Relaxed crystal structures

PtGe64 (R-3m), relaxed in r2SCAN+rVV10:
{"group": "R-3m", "cell": {"a": 16.06, "c": 19.666}, "sites": [["Pt", "3a", 0, 0, 0], ["Ge", "6c", 0, 0, 0.1839], ["Ge", "6c", 0, 0, 0.3095], ["Ge", "18h", 0.0828, 0.9172, 0.3532], ["Ge", "18h", 0.0828, 0.9172, 0.4782], ["Ge", "18h", 0.0845, 0.9155, 0.8538], ["Ge", "18h", 0.0884, 0.9116, 0.978], ["Ge", "18h", 0.1645, 0.8355, 0.6418], ["Ge", "18h", 0.1667, 0.8333, 0.5175], ["Ge", "36i", 0.0001, 0.2499, 0.3134], ["Ge", "36i", 0.0008, 0.2508, 0.8112]]}

Cs3AuGe4 (Pmmn), relaxed in r2SCAN+rVV10:
{"group": "Pmmn", "origin": 2, "cell": {"a": 7.175, "b": 12.921, "c": 6.129}, "sites": [["Cs", "2a", 0.25, 0.25, 0.0693], ["Cs", "4e", 0.25, 0.0175, 0.6546], ["Au", "2b", 0.25, 0.75, 0.8006], ["Ge", "4e", 0.25, 0.644, 0.1632], ["Ge", "4f", 0.5618, 0.25, 0.5666]]}

K3AuGe4 (Pmmn), relaxed in r2SCAN+rVV10:
{"group": "Pmmn", "origin": 2, "cell": {"a": 6.622, "b": 11.759, "c": 6.076}, "sites": [["K", "2a", 0.25, 0.25, 0.0742], ["K", "4e", 0.25, 0.0146, 0.6681], ["Au", "2b", 0.25, 0.75, 0.8129], ["Ge", "4e", 0.25, 0.6329, 0.1749], ["Ge", "4f", 0.5445, 0.25, 0.5549]]}

BaGe2 (Pnma), relaxed in r2SCAN+rVV10:
{"group": "Pnma", "cell": {"a": 9.081, "b": 6.804, "c": 11.629}, "sites": [["Ba", "4c", 0.0147, 0.25, 0.1919], ["Ba", "4c", 0.3429, 0.25, 0.9058], ["Ge", "4c", 0.1946, 0.25, 0.4602], ["Ge", "4c", 0.4235, 0.25, 0.5913], ["Ge", "8d", 0.1922, 0.0639, 0.6484]]}

Os2Ge3 (P-4c2), relaxed in r2SCAN+rVV10:
{"group": "P-4c2", "cell": {"a": 5.759, "c": 9.267}, "sites": [["Os", "2a", 0, 0, 0.25], ["Os", "2d", 0.5, 0.5, 0], ["Os", "4i", 0, 0.5, 0.1238], ["Ge", "4e", 0.329, 0.329, 0.25], ["Ge", "8j", 0.1499, 0.283, 0.9145]]}

Ru2Ge3 (P-4c2), relaxed in r2SCAN+rVV10:
{"group": "P-4c2", "cell": {"a": 5.721, "c": 9.244}, "sites": [["Ru", "2a", 0, 0, 0.25], ["Ru", "2d", 0.5, 0.5, 0], ["Ru", "4i", 0, 0.5, 0.1238], ["Ge", "4e", 0.327, 0.327, 0.25], ["Ge", "8j", 0.151, 0.2827, 0.9143]]}
